Relaxed point defects in Ba2IrO5 (Pnma)

Each is one defect in a periodic cell, named by the atoms that it adds and removes. Nearby atoms may have rearranged, and its site needn't be the most stable one. Unless it was free, the lattice is the bulk crystal's, which may come from another functional.

One interstitial H atom (Ba16HIr8O40, net moment 1 μB), relaxed in r2SCAN with the lattice free:
65
Lattice="7.3788 0.0304 11.5446 -0.0227 5.6623 -11.5155 0.0309 0.0796 23.0698" pbc="T T T"
Ba 1.182 4.258 -6.625
O 3.62 5.668 -5.678
O 2.128 4.271 -0.974
O 0.002 2.82 0.01
Ir 1.217 4.248 0.757
Ba 4.877 4.259 0.948
O 2.336 2.889 1.375
O 2.298 5.622 1.409
O 0.146 4.22 2.345
Ba 0.18 1.306 2.416
Ba 3.812 1.455 3.346
O 3.872 4.301 3.497
O 6.062 2.971 4.412
O 6.022 5.709 4.423
O 1.526 1.46 4.793
Ba 1.323 4.341 4.921
Ir 4.94 4.31 5.055
O 3.711 2.868 5.789
O 3.66 5.689 5.795
Ir 2.436 1.456 6.537
O 5.862 4.318 6.787
O 1.312 0.103 7.175
O 1.347 2.844 7.16
O 3.499 1.457 8.092
Ba 3.586 4.298 8.248
Ba 7.242 4.301 9.102
O 7.161 1.45 9.258
O 5.003 0.079 10.195
O 5.01 2.82 10.215
O 2.149 4.29 10.517
Ba 2.457 1.44 10.617
Ir 6.115 1.442 10.82
O 0.02 2.858 11.543
O 7.337 5.695 11.581
Ir 1.261 4.28 12.265
Ba 4.865 4.311 12.466
O 5.242 1.432 12.577
O 2.383 2.922 12.886
O 2.365 5.663 12.876
O 0.223 4.286 13.84
Ba 0.118 1.445 14.03
Ba 3.806 1.479 14.854
H 6.533 3.616 15.02
O 3.828 4.349 15.051
O 6.109 3.073 15.738
O 1.543 1.504 16.341
Ir 4.88 4.411 16.597
O 3.771 2.821 17.303
Ir 2.494 1.501 18.068
Ba 6.206 1.516 18.196
O 5.886 4.333 18.265
O 1.37 0.142 18.723
O 1.413 2.892 18.72
O 3.574 1.475 19.613
Ba 3.599 4.339 19.782
Ba 7.264 4.342 20.628
O 7.174 1.478 20.794
O 5.014 0.122 21.738
O 5.033 2.865 21.74
Ba 2.48 1.491 22.128
Ir 6.129 1.485 22.36
O 7.376 5.734 23.084
O 5.236 1.497 24.106
O 6.023 0.157 27.446
Ba 6.239 1.527 29.728
